Relaxed structures from a DFT study of these cases:
- solid Al(NMe3)2Cl3; molecular crystal, 4 formula units per primitive cell
- gaseous Al(NMe3)2Cl3; 4 formula units per primitive cell

They can include metastable forms, forms that only their symmetry keeps from distorting, and reference structures, such as a clean host or a free molecule. Many lattices were held, and may come from another functional.

The crystal (AlC6H18N2Cl3), relaxed in rev-vdW-DF2 with the lattice free:
{"group": "Pnma", "cell": {"a": 9.42, "b": 9.914, "c": 12.845}, "sites": [["Al", "4c", 0.2016, 0.75, 0.0255], ["C", "4c", 0.0193, 0.75, 0.5258], ["C", "4c", 0.0635, 0.75, 0.2398], ["C", "8d", 0.0703, 0.1284, 0.8886], ["C", "8d", 0.1218, 0.1283, 0.3496], ["Cl", "4c", 0.0565, 0.75, 0.8917], ["Cl", "8d", 0.2228, 0.0603, 0.5949], ["H", "4c", 0.0316, 0.25, 0.7102], ["H", "4c", 0.1077, 0.75, 0.5823], ["H", "8d", 0.0069, 0.0368, 0.8765], ["H", "8d", 0.0263, 0.6593, 0.477], ["H", "8d", 0.028, 0.128, 0.2981], ["H", "8d", 0.1122, 0.1289, 0.9683], ["H", "8d", 0.1204, 0.0375, 0.3986], ["H", "8d", 0.1269, 0.6594, 0.2557], ["H", "8d", 0.1591, 0.1289, 0.8324], ["H", "8d", 0.2186, 0.1293, 0.302], ["N", "4c", 0.0196, 0.75, 0.1285], ["N", "4c", 0.1188, 0.25, 0.4177]]}

A free molecule (1 Al, 6 C, 3 Cl, 18 H and 2 N atoms), relaxed in rev-vdW-DF2:
30
pbc="F F F"
H -1.853 1.063 3.463
H -1.562 -0.544 2.71
H -0.176 0.507 3.129
H -3.044 0.074 0.899
H -2.753 1.581 -0.021
H -3.305 1.668 1.689
H 0.217 2.545 1.885
H -0.878 3.002 0.546
H -1.468 3.06 2.244
H 2.564 -2.798 -1.468
H 1.17 -2.932 -0.34
H 2.556 -1.881 0.08
H 2.95 0.157 -1.165
H 2.949 -0.801 -2.686
H 1.854 0.613 -2.503
H -0.312 -2.315 -2.151
H 1.112 -2.193 -3.242
H -0.021 -0.808 -3.07
Cl 1.751 0.419 1.24
Cl -1.183 -1.804 0.353
Cl -0.568 1.385 -1.593
C -1.211 0.493 2.768
C -2.685 1.108 0.966
C -0.82 2.521 1.53
C 1.933 -2.255 -0.742
C 2.324 -0.227 -1.979
C 0.459 -1.641 -2.543
N -1.268 1.109 1.416
N 1.268 -1.109 -1.416
Al 0 0 0
